Relaxed structures from a DFT study of the Σ27 (115)[1-10] symmetric tilt grain boundary in rock-salt HfN

They can include metastable forms and reference structures, such as a clean host or a free molecule. Learned potentials proposed many of the starting structures, and made any amorphous part.

One form of the boundary (30 Hf and 30 N atoms), relaxed in r2SCAN:
60
Lattice="3.1999 0 0 1.5999 8.3136 0 0 0 27.5099" pbc="T T T"
Hf 3.2 5.232 0.068
N 1.6 6.793 0.435
Hf 1.6 0.002 0.928
N 3.2 1.524 1.421
Hf 1.6 3.086 1.788
N 3.2 4.611 2.25
Hf 1.6 6.153 2.627
N 3.2 7.672 3.144
Hf 3.2 0.896 3.606
N 1.6 2.455 4.009
Hf 3.2 4.004 4.482
N 1.6 5.527 4.779
Hf 3.2 7.003 5.327
N 3.2 0.236 5.702
Hf 1.6 1.787 6.253
N 3.2 3.428 6.483
Hf 1.6 4.434 7.808
N 3.2 6.241 7.81
Hf 1.6 7.84 7.805
N 3.2 3.425 9.13
Hf 1.6 1.785 9.359
N 3.2 0.232 9.908
Hf 3.2 6.999 10.282
N 1.6 5.524 10.831
Hf 3.2 4.001 11.13
N 1.6 2.452 11.602
Hf 3.2 0.892 12.005
N 3.2 7.668 12.467
Hf 1.6 6.15 12.984
N 3.2 4.608 13.361
Hf 1.6 3.082 13.823
N 3.2 1.521 14.19
Hf 3.2 8.312 14.683
N 1.6 6.789 15.176
Hf 3.2 5.228 15.543
N 1.6 3.702 16.005
Hf 3.2 2.16 16.382
N 1.6 0.642 16.899
Hf 1.6 7.417 17.361
N 3.2 5.858 17.764
Hf 1.6 4.309 18.237
N 3.2 2.787 18.534
Hf 1.6 1.311 19.082
N 1.6 8.078 19.457
Hf 3.2 6.526 20.008
N 1.6 4.886 20.238
Hf 3.2 0.474 21.56
N 1.6 2.073 21.565
Hf 3.2 3.88 21.563
N 1.6 4.889 22.885
Hf 3.2 6.529 23.113
N 1.6 8.081 23.663
Hf 1.6 1.315 24.036
N 3.2 2.79 24.585
Hf 1.6 4.313 24.885
N 3.2 5.862 25.357
Hf 1.6 7.421 25.76
N 1.6 0.645 26.222
Hf 3.2 2.163 26.739
N 1.6 3.705 27.116

One form of the boundary (HfN), relaxed in r2SCAN:
{"group": "Cmc2_1", "cell": {"a": 3.2, "b": 16.627, "c": 25.766}, "sites": [["Hf", "4a", 0, 0.0113, 0.337], ["Hf", "4a", 0, 0.0145, 0.2158], ["Hf", "4a", 0, 0.0865, 0.5075], ["Hf", "4a", 0, 0.1004, 0.0433], ["Hf", "4a", 0, 0.1654, 0.6738], ["Hf", "4a", 0, 0.1809, 0.8703], ["Hf", "4a", 0, 0.2705, 0.4758], ["Hf", "4a", 0, 0.2824, 0.0721], ["Hf", "4a", 0, 0.3393, 0.7748], ["Hf", "4a", 0, 0.3468, 0.6536], ["Hf", "4a", 0, 0.3583, 0.905], ["Hf", "4a", 0, 0.3831, 0.2753], ["Hf", "4a", 0, 0.4564, 0.438], ["Hf", "4a", 0, 0.4702, 0.1127], ["N", "4a", 0, 0.0475, 0.4242], ["N", "4a", 0, 0.0601, 0.127], ["N", "4a", 0, 0.1227, 0.5929], ["N", "4a", 0, 0.1357, 0.9575], ["N", "4a", 0, 0.1448, 0.2218], ["N", "4a", 0, 0.2098, 0.785], ["N", "4a", 0, 0.2368, 0.3933], ["N", "4a", 0, 0.2521, 0.1528], ["N", "4a", 0, 0.3121, 0.5635], ["N", "4a", 0, 0.3237, 0.9876], ["N", "4a", 0, 0.4131, 0.359], ["N", "4a", 0, 0.4217, 0.1915], ["N", "4a", 0, 0.4781, 0.7767], ["N", "4a", 0, 0.493, 0.5258]]}

One form of the boundary (HfN), relaxed in r2SCAN:
{"group": "Cmc2_1", "cell": {"a": 3.2, "b": 16.627, "c": 26.766}, "sites": [["Hf", "4a", 0, 0.0041, 0.2846], ["Hf", "4a", 0, 0.0322, 0.1405], ["Hf", "4a", 0, 0.0826, 0.4427], ["Hf", "4a", 0, 0.1035, 0.9749], ["Hf", "4a", 0, 0.1556, 0.6057], ["Hf", "4a", 0, 0.1787, 0.816], ["Hf", "4a", 0, 0.2131, 0.1686], ["Hf", "4a", 0, 0.266, 0.411], ["Hf", "4a", 0, 0.2878, 0.0111], ["Hf", "4a", 0, 0.3411, 0.5715], ["Hf", "4a", 0, 0.3603, 0.8428], ["Hf", "4a", 0, 0.3957, 0.2057], ["Hf", "4a", 0, 0.453, 0.3774], ["Hf", "4a", 0, 0.4727, 0.0422], ["N", "4a", 0, 0.0185, 0.7103], ["N", "4a", 0, 0.0476, 0.365], ["N", "4a", 0, 0.0664, 0.0564], ["N", "4a", 0, 0.1182, 0.5243], ["N", "4a", 0, 0.1409, 0.8939], ["N", "4a", 0, 0.1979, 0.6912], ["N", "4a", 0, 0.2304, 0.3283], ["N", "4a", 0, 0.2497, 0.0928], ["N", "4a", 0, 0.3038, 0.4907], ["N", "4a", 0, 0.3262, 0.9271], ["N", "4a", 0, 0.3772, 0.6532], ["N", "4a", 0, 0.4092, 0.2927], ["N", "4a", 0, 0.4351, 0.1244], ["N", "4a", 0, 0.4901, 0.46]]}

One form of the boundary (56 Hf and 56 N atoms), relaxed in r2SCAN:
112
Lattice="6.3998 0 0 -1.5999 8.3136 0 0 0 25.8785" pbc="T T T"
Hf 4.379 7.24 0.244
Hf 1.169 7.229 0.262
N 1.159 0.472 0.665
N 4.367 0.465 0.711
Hf 2.74 1.998 1.103
Hf 5.953 2.007 1.131
N 1.16 3.506 1.584
N 4.371 3.512 1.589
Hf 2.808 5.058 1.925
Hf -0.416 5.079 1.953
N 1.223 6.615 2.374
N 4.364 6.606 2.427
Hf -0.419 8.159 2.842
Hf 2.773 8.145 2.943
N 2.736 1.37 3.308
N 5.89 1.402 3.346
Hf 1.083 2.822 3.949
Hf 4.274 2.916 3.893
N 2.745 4.381 4.041
N -0.407 4.428 4.112
Hf 1.342 5.884 4.404
Hf 4.773 6.198 4.647
N 2.82 7.389 5.004
Hf 2.399 0.419 5.844
Hf 5.593 0.726 5.838
N 3.918 2.055 5.817
N 0.876 2.048 5.859
N -1.222 7.391 6.677
Hf 3.223 6.23 7.024
Hf 0.25 5.885 7.272
N 5.24 4.377 7.617
N 2.011 4.458 7.564
Hf 3.711 2.918 7.705
Hf 0.542 2.835 7.799
N 5.292 1.406 8.315
N 2.082 1.37 8.364
Hf -1.179 8.14 8.748
Hf 2.025 8.173 8.812
N 0.386 6.614 9.298
N 3.633 6.61 9.259
Hf 2.022 5.083 9.728
Hf 5.187 5.055 9.741
N 0.441 3.523 10.106
N 3.628 3.5 10.056
Hf 5.25 1.997 10.541
Hf 2.056 2.014 10.567
N 0.438 0.466 10.961
N 3.637 0.475 11.007
Hf 0.427 7.237 11.409
Hf 3.624 7.243 11.431
N 2.028 5.698 11.894
N 5.234 5.715 11.908
Hf 0.439 4.154 12.316
Hf 3.64 4.16 12.293
N 2.029 2.604 12.714
N 5.234 2.614 12.706
Hf 0.421 1.073 13.183
Hf 3.631 1.085 13.201
N 3.641 7.842 13.604
N 0.433 7.849 13.65
Hf 2.06 6.315 14.042
Hf -1.154 6.307 14.071
N 0.429 4.802 14.528
N 3.64 4.808 14.524
Hf 5.215 3.234 14.892
Hf 1.992 3.256 14.864
N 3.577 1.698 15.313
N 0.436 1.707 15.367
Hf 5.219 0.154 15.781
Hf 2.027 0.169 15.883
N 2.064 6.943 16.247
N -1.091 6.912 16.285
Hf 0.525 5.398 16.833
Hf 3.716 5.491 16.888
N 2.055 3.932 16.98
N 5.207 3.886 17.051
Hf 3.458 2.429 17.343
Hf 0.027 2.116 17.587
N 1.98 0.925 17.943
N 0.882 6.259 18.756
N 3.923 6.266 18.799
Hf -0.794 7.588 18.778
Hf 2.4 7.895 18.783
N 6.022 0.923 19.617
Hf 1.576 2.084 19.963
Hf 4.55 2.429 20.211
N 2.788 3.856 20.503
N -0.44 3.936 20.557
Hf 1.088 5.395 20.644
Hf 4.258 5.478 20.738
N -0.492 6.908 21.255
N 2.718 6.944 21.304
Hf 5.979 0.173 21.687
Hf 2.774 0.141 21.751
N 1.167 1.703 22.198
N 4.413 1.699 22.237
Hf 2.778 3.231 22.667
Hf -0.387 3.258 22.68
N 1.172 4.814 22.995
N 4.359 4.791 23.045
Hf -0.45 6.317 23.48
Hf 2.744 6.3 23.506
N 1.163 7.838 23.946
N 4.362 7.848 23.901
Hf 4.373 1.076 24.348
Hf 1.176 1.07 24.37
N -0.435 2.598 24.847
N 2.771 2.615 24.833
Hf 1.16 4.154 25.233
Hf 4.361 4.159 25.255
N -0.434 5.7 25.645
N 2.771 5.709 25.653

The cleaved cell (30 Hf and 30 N atoms, net moment 0.3 μB), relaxed in r2SCAN with forces of up to 0.16 eV/Å left:
60
Lattice="3.1999 0 0 1.5999 8.3136 0 0 0 40.5099" pbc="T T F"
Hf 1.602 7.854 7.249
N 3.202 6.373 7.461
Hf 1.602 4.945 8.094
N 3.202 3.383 8.377
Hf 1.602 1.891 8.729
N 3.202 0.315 9.259
Hf 3.202 7.075 9.702
N 1.602 5.497 10.149
Hf 3.202 3.951 10.626
N 1.602 2.408 10.944
Hf 3.202 0.893 11.387
N 3.202 7.676 11.915
Hf 1.602 6.117 12.281
N 3.202 4.605 12.772
Hf 1.602 3.042 13.188
N 3.202 1.485 13.572
Hf 3.202 8.305 14.082
N 1.602 6.751 14.495
Hf 3.202 5.196 14.914
N 1.602 3.685 15.372
Hf 3.202 2.145 15.74
N 1.602 0.618 16.276
Hf 1.602 7.389 16.732
N 3.202 5.829 17.121
Hf 1.602 4.278 17.611
N 3.202 2.759 17.907
Hf 1.602 1.276 18.415
N 1.602 8.049 18.828
Hf 3.202 6.5 19.354
N 1.602 4.862 19.611
Hf 3.202 0.461 20.92
N 1.602 2.071 20.988
Hf 3.202 3.871 20.954
N 1.602 4.897 22.257
Hf 3.202 6.53 22.489
N 1.602 8.091 23.021
Hf 1.602 1.33 23.371
N 3.202 2.798 23.943
Hf 1.602 4.331 24.262
N 3.202 5.865 24.73
Hf 1.602 7.419 25.112
N 1.602 0.652 25.601
Hf 3.202 2.169 26.083
N 1.602 3.688 26.496
Hf 3.202 5.228 26.959
N 1.602 6.797 27.271
Hf 3.202 8.294 27.848
N 3.202 1.561 28.207
Hf 1.602 3.085 28.688
N 3.202 4.586 29.177
Hf 1.602 6.146 29.466
N 3.202 7.665 30.001
Hf 3.202 0.91 30.341
N 1.602 2.459 30.902
Hf 3.202 4.069 31.461
N 1.602 5.575 31.714
Hf 3.202 7.1 32.01
N 3.202 0.215 32.584
Hf 1.602 1.839 32.94
N 3.202 3.079 33.261
